Relaxed structures from a DFT study of a free-standing 0.67 nm thick (100) film of NbP (I41md); 4 atomic layers

They can include metastable forms, forms that only their symmetry keeps from distorting, and reference structures, such as a clean host or a free molecule. Many lattices were held, and may come from another functional.

A film (8 Nb and 8 P atoms), relaxed in PBEsol:
16
Lattice="3.3501 0 0 0 11.4742 0 0 0 20" pbc="T T F"
P 0 1.828 7.408
P 1.675 10.258 7.537
Nb 1.675 6.004 7.755
Nb 0 8.46 7.771
Nb 1.675 2.917 8.947
Nb 0 11.437 8.995
P 0 4.905 9.184
P 1.675 7.707 9.445
P 0 1.97 10.555
P 1.675 10.642 10.816
Nb 1.675 5.7 11.005
Nb 0 8.654 11.053
Nb 0 0.267 12.245
Nb 1.675 2.723 12.229
P 0 4.521 12.463
P 1.675 7.566 12.592

A film (8 Nb and 8 P atoms), relaxed in r2SCAN:
16
Lattice="3.3501 0 0 0 11.4742 0 0 0 20" pbc="T T F"
P 0 1.842 7.376
P 1.675 10.264 7.467
Nb 1.675 5.996 7.728
Nb 0 8.455 7.739
Nb 1.675 2.908 8.938
Nb 0 11.447 8.958
P 0 4.907 9.181
P 1.675 7.696 9.426
P 0 1.959 10.574
P 1.675 10.644 10.819
Nb 1.675 5.71 11.042
Nb 0 8.645 11.062
Nb 0 0.258 12.272
Nb 1.675 2.718 12.261
P 0 4.527 12.533
P 1.675 7.58 12.624
